Relaxed surfaces of SiTi2GaAl4 (Cmmm)

Miller indices refer to the conventional cell with roughly a = 5.3 Å, b = 8.6 Å, c = 5.3 Å. A slab's termination, or an adsorbate's site, needn't be the most stable one. Unless it was free, the lattice is the bulk crystal's, which may come from another functional.

A (110) slab (12 Al, 3 Ga, 3 Si and 6 Ti atoms), relaxed in PBEsol with the first 8 atoms held:
24
Lattice="5.0522 0 0 0 5.2938 0 0 0 25.9676" pbc="T T F"
Ti 4.154 0 11.857
Al 1.628 1.318 11.857
Ga 4.154 2.647 11.857
Al 1.628 3.976 11.857
Si 0.487 0 14.111
Al 3.013 1.318 14.111
Ti 0.487 2.647 14.111
Al 3.013 3.976 14.111
Ga 1.34 2.647 7.164
Al 3.915 1.286 7.303
Al 3.915 4.008 7.303
Ti 1.476 0 7.5
Si 2.859 0 9.602
Al 0.268 1.32 9.58
Ti 2.78 2.647 9.563
Al 0.268 3.973 9.58
Ti 1.829 0 16.346
Al 4.358 1.312 16.4
Ga 1.816 2.647 16.394
Al 4.358 3.982 16.4
Ti 3.209 2.647 18.592
Al 0.753 1.342 18.669
Al 0.753 3.952 18.669
Si 3.123 0 18.805

A (010) slab (12 Al, 3 Ga, 3 Si and 6 Ti atoms), relaxed in PBEsol with the first 8 atoms held:
24
Lattice="5.2899 0 0 0 5.2938 0 0 0 25.4612" pbc="T T F"
Al 1.322 1.318 11.654
Al 3.967 1.318 11.654
Al 1.322 3.976 11.654
Al 3.967 3.976 11.654
Ti 0 0 13.807
Si 2.645 0 13.807
Ga 0 2.647 13.807
Ti 2.645 2.647 13.807
Al 1.321 1.323 7.401
Al 3.969 1.323 7.401
Al 1.321 3.971 7.401
Al 3.969 3.971 7.401
Si 0 0 9.477
Ti 2.645 0 9.489
Ti 0 2.647 9.487
Ga 2.645 2.647 9.522
Al 1.32 1.315 15.992
Al 3.97 1.315 15.992
Al 1.32 3.979 15.992
Al 3.97 3.979 15.992
Ti 2.645 0 18.093
Ti 0 2.647 18.093
Ga 2.645 2.647 18.239
Si 0 0 18.296
